Relaxed surfaces of Mn2Fe3Ge (I41/amd)

Miller indices refer to the conventional cell with roughly a = 3.9 Å, c = 17.8 Å. A slab's termination, or an adsorbate's site, needn't be the most stable one. Unless it was free, the lattice is the bulk crystal's, which may come from another functional.

A (001) slab (6 Fe, 2 Ge and 4 Mn atoms, net moment 30.5 μB), relaxed in r2SCAN with the first 6 atoms held:
12
Lattice="4.073 0 0 0 4.073 0 0 0 21.9856" pbc="T T F"
Ge 2.037 1.018 5.99
Fe 0 3.055 6.012
Mn 0 1.018 7.408
Fe 2.037 3.055 7.438
Mn 2.037 1.018 8.994
Fe 0 3.055 8.961
Ge 0 1.018 10.468
Fe 2.037 3.055 10.481
Fe 2.037 1.018 12.034
Mn 0 3.055 11.998
Fe 2.037 3.055 13.425
Mn 0 1.018 13.732

A (001) slab with O added as an adsorbate (24 Fe, 8 Ge, 16 Mn and 1 O atoms, net moment 121.7 μB), relaxed in r2SCAN with the first 24 atoms held:
49
Lattice="8.146 0 0 0 8.146 0 0 0 21.9856" pbc="T T F"
Ge 2.037 1.018 5.99
Ge 6.11 1.018 5.99
Fe 0 3.055 6.012
Fe 4.073 3.055 6.012
Ge 2.037 5.091 5.99
Ge 6.11 5.091 5.99
Fe 0 7.128 6.012
Fe 4.073 7.128 6.012
Mn 0 1.018 7.408
Mn 4.073 1.018 7.408
Fe 2.037 3.055 7.438
Fe 6.11 3.055 7.438
Mn 0 5.091 7.408
Mn 4.073 5.091 7.408
Fe 2.037 7.128 7.438
Fe 6.11 7.128 7.438
Mn 2.037 1.018 8.994
Mn 6.11 1.018 8.994
Fe 0 3.055 8.961
Fe 4.073 3.055 8.961
Mn 2.037 5.091 8.994
Mn 6.11 5.091 8.994
Fe 0 7.128 8.961
Fe 4.073 7.128 8.961
Ge 4.073 1.013 10.477
Ge 0 1.051 10.464
Fe 2.033 3.055 10.486
Fe 6.113 3.055 10.486
Ge 0 5.059 10.464
Ge 4.073 5.097 10.477
Fe 2.063 7.128 10.473
Fe 6.083 7.128 10.473
Mn 0 7.128 11.91
Fe 2.037 1.025 12.033
Fe 6.108 1.025 12.033
Mn 0 3.055 12.039
Mn 4.073 3.055 12.006
Fe 2.037 5.085 12.033
Fe 6.108 5.085 12.033
Mn 4.073 7.128 12.03
Fe 2.04 3.055 13.438
Fe 6.106 3.055 13.438
Fe 1.99 7.128 13.455
Fe 6.156 7.128 13.458
Mn 4.073 1.011 13.737
Mn 4.073 5.099 13.737
Mn 0 1.015 13.775
Mn 0 5.094 13.775
O 0 7.128 14.131

A (001) slab with O added as an adsorbate (24 Fe, 8 Ge, 16 Mn and 1 O atoms, net moment 122 μB), relaxed in r2SCAN with the first 24 atoms held:
49
Lattice="8.146 0 0 0 8.146 0 0 0 21.9856" pbc="T T F"
Ge 2.037 1.018 5.99
Ge 6.11 1.018 5.99
Fe 0 3.055 6.012
Fe 4.073 3.055 6.012
Ge 2.037 5.091 5.99
Ge 6.11 5.091 5.99
Fe 0 7.128 6.012
Fe 4.073 7.128 6.012
Mn 0 1.018 7.408
Mn 4.073 1.018 7.408
Fe 2.037 3.055 7.438
Fe 6.11 3.055 7.438
Mn 0 5.091 7.408
Mn 4.073 5.091 7.408
Fe 2.037 7.128 7.438
Fe 6.11 7.128 7.438
Mn 2.037 1.018 8.994
Mn 6.11 1.018 8.994
Fe 0 3.055 8.961
Fe 4.073 3.055 8.961
Mn 2.037 5.091 8.994
Mn 6.11 5.091 8.994
Fe 0 7.128 8.961
Fe 4.073 7.128 8.961
Ge 4.091 1.019 10.472
Ge 8.128 1.018 10.472
Fe 2.037 3.059 10.484
Fe 6.11 3.055 10.484
Ge 0.006 5.092 10.475
Ge 4.068 5.092 10.475
Fe 2.037 7.124 10.484
Fe 6.11 7.128 10.483
Fe 2.037 1.018 11.956
Mn 4.077 3.063 12.001
Mn 8.142 3.063 12.001
Fe 6.11 5.091 12.046
Mn 4.077 7.121 12.001
Mn 8.142 7.121 12.001
Fe 6.11 1.018 12.065
Fe 2.037 5.092 12.075
Fe 6.11 3.055 13.442
Fe 6.11 7.129 13.442
Fe 2.037 3.007 13.469
Fe 2.037 7.177 13.468
Mn 0.001 1.019 13.778
Mn 4.072 1.019 13.778
Mn 0.01 5.092 13.75
Mn 4.064 5.092 13.75
O 2.037 1.019 14.155

A (001) slab (24 Fe, 8 Ge and 16 Mn atoms, net moment 121.5 μB), relaxed in r2SCAN with the first 24 atoms held:
48
Lattice="8.146 0 0 0 8.146 0 0 0 21.9856" pbc="T T F"
Ge 2.037 1.018 5.99
Ge 6.11 1.018 5.99
Fe 0 3.055 6.012
Fe 4.073 3.055 6.012
Ge 2.037 5.091 5.99
Ge 6.11 5.091 5.99
Fe 0 7.128 6.012
Fe 4.073 7.128 6.012
Mn 0 1.018 7.408
Mn 4.073 1.018 7.408
Fe 2.037 3.055 7.438
Fe 6.11 3.055 7.438
Mn 0 5.091 7.408
Mn 4.073 5.091 7.408
Fe 2.037 7.128 7.438
Fe 6.11 7.128 7.438
Mn 2.037 1.018 8.994
Mn 6.11 1.018 8.994
Fe 0 3.055 8.961
Fe 4.073 3.055 8.961
Mn 2.037 5.091 8.994
Mn 6.11 5.091 8.994
Fe 0 7.128 8.961
Fe 4.073 7.128 8.961
Ge 0 1.02 10.468
Ge 4.073 1.017 10.467
Fe 2.035 3.055 10.48
Fe 6.11 3.055 10.48
Ge 0 5.09 10.468
Ge 4.073 5.092 10.467
Fe 2.038 7.128 10.479
Fe 6.108 7.128 10.479
Fe 2.037 1.018 12.03
Fe 6.109 1.018 12.03
Mn 0 3.055 11.996
Mn 4.073 3.055 11.996
Fe 2.037 5.091 12.03
Fe 6.109 5.091 12.03
Mn 0 7.128 11.995
Mn 4.073 7.128 11.998
Fe 2.036 3.055 13.419
Fe 6.11 3.055 13.418
Fe 2.036 7.128 13.419
Fe 6.11 7.128 13.421
Mn 0 1.018 13.727
Mn 4.073 1.018 13.729
Mn 0 5.091 13.727
Mn 4.073 5.091 13.729

A (001) slab (12 Fe, 4 Ge and 8 Mn atoms, net moment 59.5 μB), relaxed in r2SCAN with the first 12 atoms held:
24
Lattice="4.073 0 0 0 4.073 0 0 0 31.1881" pbc="T T F"
Ge 0 1.018 11.741
Fe 2.037 3.055 11.741
Mn 0 3.055 13.238
Fe 2.037 1.018 13.271
Mn 0 1.018 14.846
Fe 2.037 3.055 14.813
Fe 2.037 1.018 16.342
Ge 0 3.055 16.342
Mn 2.037 3.055 17.839
Fe 0 1.018 17.872
Fe 2.037 1.018 19.414
Mn 0 3.055 19.447
Ge 2.037 1.018 7.231
Fe 0 3.055 7.248
Mn 0 1.018 8.651
Fe 2.037 3.055 8.673
Fe 0 3.055 10.206
Mn 2.037 1.018 10.25
Fe 0 1.018 20.946
Ge 2.037 3.055 20.934
Mn 2.037 1.018 22.472
Fe 0 3.055 22.497
Fe 0 1.018 23.893
Mn 2.037 3.055 24.199

A (116) slab (30 Fe, 10 Ge and 20 Mn atoms, net moment 152.5 μB), relaxed in r2SCAN:
60
Lattice="5.7601 0 0 0 12.6229 0 0 0 22.7291" pbc="T T F"
Ge 5.133 1.543 6.789
Ge 0.627 7.854 6.789
Mn 3.702 3.638 6.949
Mn 2.058 9.949 6.949
Fe 2.113 1.576 7.068
Fe 3.647 7.888 7.068
Mn 2.111 5.819 7.184
Mn 3.649 12.131 7.184
Fe 0.683 3.676 7.308
Fe 5.077 9.987 7.308
Fe 5.14 5.839 7.459
Fe 0.62 12.151 7.459
Mn 0.624 1.691 9.133
Fe 3.644 1.732 9.119
Fe 2.116 8.044 9.119
Mn 5.136 8.003 9.133
Fe 2.206 3.794 9.202
Fe 3.554 10.105 9.202
Mn 4.985 3.916 9.313
Mn 0.775 10.227 9.313
Fe 0.793 5.902 9.387
Ge 3.527 5.998 9.383
Fe 4.967 12.213 9.387
Ge 2.233 12.31 9.383
Mn 2.166 1.866 11.226
Mn 3.595 8.177 11.226
Fe 5.029 1.859 11.304
Fe 0.731 8.17 11.304
Ge 0.748 3.951 11.365
Fe 3.571 3.951 11.365
Fe 5.029 6.042 11.425
Fe 2.189 10.262 11.365
Ge 5.012 10.262 11.365
Fe 0.731 12.354 11.425
Mn 2.166 6.035 11.503
Mn 3.595 12.347 11.503
Ge 3.527 1.903 13.346
Fe 0.793 1.999 13.342
Ge 2.233 8.214 13.346
Fe 4.967 8.311 13.342
Mn 4.985 3.985 13.416
Mn 0.775 10.297 13.416
Fe 2.206 4.107 13.527
Fe 3.554 10.419 13.527
Mn 0.624 6.21 13.596
Fe 3.644 6.169 13.61
Fe 2.116 12.48 13.61
Mn 5.136 12.521 13.596
Fe 5.14 2.062 15.27
Fe 0.62 8.373 15.27
Fe 0.683 4.225 15.421
Fe 5.077 10.536 15.421
Mn 2.111 2.082 15.545
Mn 3.649 8.393 15.545
Fe 3.647 0.013 15.661
Fe 2.113 6.325 15.661
Mn 3.702 4.263 15.78
Mn 2.058 10.575 15.78
Ge 0.627 0.047 15.94
Ge 5.133 6.358 15.94

A (114) slab (30 Fe, 10 Ge and 20 Mn atoms, net moment 152.1 μB), relaxed in r2SCAN:
60
Lattice="5.7601 0 0 2.8801 10.8565 0 0 0 26.1186" pbc="T T F"
Mn 3.608 5.381 7.165
Ge 5.045 3.271 7.467
Fe 6.59 5.268 7.45
Fe 2.172 3.275 7.644
Mn 3.683 1.131 7.812
Fe 0.602 1.234 8.14
Mn 4.943 9.861 8.169
Ge 3.543 7.741 8.454
Fe 7.96 9.916 8.47
Fe 6.511 7.777 8.612
Fe 2.209 5.781 9.329
Mn 5.049 5.874 9.337
Mn 6.452 3.672 9.64
Fe 3.616 3.748 9.652
Ge 2.246 1.674 9.962
Fe 4.965 1.661 10.025
Fe 6.445 10.391 10.328
Mn 3.631 10.543 10.408
Mn 2.226 8.327 10.651
Fe 5.012 8.351 10.672
Fe 3.623 6.324 11.343
Ge 6.479 6.369 11.362
Mn 2.146 4.296 11.708
Fe 5.044 4.257 11.682
Fe 0.734 2.169 12.031
Mn 3.573 2.164 12.045
Fe 2.18 0.098 12.405
Ge 5.014 0.116 12.398
Mn 6.493 8.902 12.731
Fe 3.596 8.904 12.768
Fe 2.164 6.856 13.351
Mn 5.027 6.859 13.387
Ge 3.626 4.788 13.721
Fe 6.46 4.806 13.713
Fe 2.146 2.735 14.088
Mn 5.067 2.741 14.074
Mn 0.734 0.608 14.411
Fe 3.597 0.647 14.437
Ge 5.041 9.392 14.756
Fe 7.898 9.437 14.776
Fe 6.508 7.409 15.447
Mn 3.534 7.433 15.468
Mn 2.13 5.218 15.711
Fe 5.075 5.37 15.791
Fe 3.675 3.243 16.094
Ge 6.394 3.23 16.157
Mn 2.189 1.233 16.478
Fe 5.025 1.157 16.467
Mn 6.472 9.887 16.782
Fe 3.551 9.98 16.79
Fe 5.009 7.983 17.507
Fe 3.56 5.845 17.649
Ge 2.217 8.02 17.664
Mn 6.577 5.9 17.949
Fe 2.278 3.671 17.978
Mn 4.957 3.773 18.306
Fe 0.708 1.629 18.475
Ge 3.596 1.633 18.652
Fe 4.931 10.493 18.668
Mn 7.912 10.38 18.953

A (112) slab (24 Fe, 8 Ge and 16 Mn atoms, net moment 124.6 μB), relaxed in r2SCAN:
48
Lattice="5.7601 0 0 0 9.6426 0 0 0 24.3802" pbc="T T F"
Mn 2.105 4.798 7.129
Mn 0.775 9.619 7.129
Fe 4.961 4.785 7.366
Fe 3.679 9.606 7.366
Ge 0.668 2.701 7.69
Ge 2.212 7.523 7.69
Fe 3.642 2.776 7.874
Fe 4.998 7.597 7.874
Fe 5.086 0.979 9.034
Fe 3.554 5.801 9.034
Mn 2.169 1.13 9.066
Mn 0.711 5.951 9.066
Mn 5.105 3.784 9.752
Fe 2.111 3.852 9.807
Mn 3.535 8.605 9.752
Fe 0.769 8.673 9.807
Fe 0.717 1.991 10.887
Ge 3.617 2.072 10.914
Fe 2.163 6.812 10.887
Ge 5.023 6.894 10.914
Mn 5.001 0.062 11.647
Mn 3.639 4.884 11.647
Fe 2.185 0.07 11.672
Fe 0.695 4.891 11.672
Mn 2.121 3.039 12.733
Fe 5.065 3.031 12.708
Mn 0.759 7.86 12.733
Fe 3.575 7.852 12.708
Ge 0.737 1.029 13.467
Fe 3.597 1.11 13.493
Ge 2.143 5.85 13.467
Fe 5.043 5.931 13.493
Mn 0.655 4.138 14.628
Fe 3.649 4.07 14.573
Fe 4.991 8.891 14.573
Mn 2.225 8.96 14.628
Mn 5.049 1.971 15.314
Fe 2.206 2.121 15.347
Mn 3.591 6.793 15.314
Fe 0.674 6.943 15.347
Fe 0.762 0.325 16.507
Fe 2.118 5.146 16.507
Ge 3.549 0.4 16.69
Ge 5.092 5.221 16.69
Fe 0.799 3.138 17.014
Fe 2.081 7.959 17.014
Mn 3.655 3.124 17.252
Mn 4.985 7.946 17.252

A (100) slab (36 Fe, 12 Ge and 24 Mn atoms, net moment 181 μB), relaxed in r2SCAN:
72
Lattice="4.073 0 0 0 18.4049 0 0 0 24.4626" pbc="T T F"
Mn 1.018 3.732 6.911
Mn 3.055 14.673 6.911
Ge 1.018 6.703 7.019
Ge 3.055 11.702 7.019
Mn 3.055 8.243 7.051
Mn 1.018 10.162 7.051
Fe 1.018 0.746 7.212
Fe 3.055 17.659 7.212
Fe 3.055 2.213 7.264
Fe 1.018 16.191 7.264
Fe 3.055 5.323 7.387
Fe 1.018 13.081 7.387
Fe 1.018 8.442 9.023
Fe 3.055 9.963 9.023
Ge 1.018 2.309 9.189
Fe 3.055 3.758 9.242
Mn 1.018 5.305 9.16
Fe 3.055 6.868 9.171
Fe 1.018 11.537 9.171
Mn 3.055 13.1 9.16
Fe 1.018 14.647 9.242
Ge 3.055 16.096 9.189
Mn 3.055 0.796 9.256
Mn 1.018 17.609 9.256
Ge 1.018 6.915 11.111
Mn 3.055 8.414 11.137
Mn 1.018 9.991 11.137
Ge 3.055 11.489 11.111
Fe 3.055 5.357 11.213
Fe 1.018 13.048 11.213
Fe 1.018 0.771 11.285
Fe 3.055 2.274 11.282
Mn 1.018 3.753 11.26
Mn 3.055 14.652 11.26
Fe 1.018 16.131 11.282
Fe 3.055 17.634 11.285
Fe 3.055 3.846 13.25
Mn 1.018 5.449 13.203
Fe 3.055 6.929 13.18
Fe 1.018 8.432 13.177
Fe 3.055 9.973 13.177
Fe 1.018 11.476 13.18
Mn 3.055 12.956 13.203
Fe 1.018 14.559 13.25
Mn 3.055 0.788 13.326
Mn 1.018 17.617 13.326
Ge 1.018 2.287 13.352
Ge 3.055 16.118 13.352
Fe 3.055 5.444 15.221
Mn 3.055 8.406 15.207
Mn 1.018 9.998 15.207
Fe 1.018 12.961 15.221
Fe 3.055 2.334 15.292
Mn 1.018 3.897 15.302
Ge 1.018 6.894 15.274
Ge 3.055 11.511 15.274
Mn 3.055 14.508 15.302
Fe 1.018 16.071 15.292
Fe 1.018 0.761 15.439
Fe 3.055 17.644 15.439
Fe 3.055 3.879 17.075
Fe 1.018 14.526 17.075
Fe 3.055 6.989 17.199
Fe 1.018 11.416 17.199
Fe 1.018 8.456 17.251
Fe 3.055 9.949 17.251
Mn 3.055 0.959 17.411
Ge 1.018 2.5 17.443
Ge 3.055 15.905 17.443
Mn 1.018 17.445 17.411
Mn 1.018 5.47 17.551
Mn 3.055 12.935 17.551
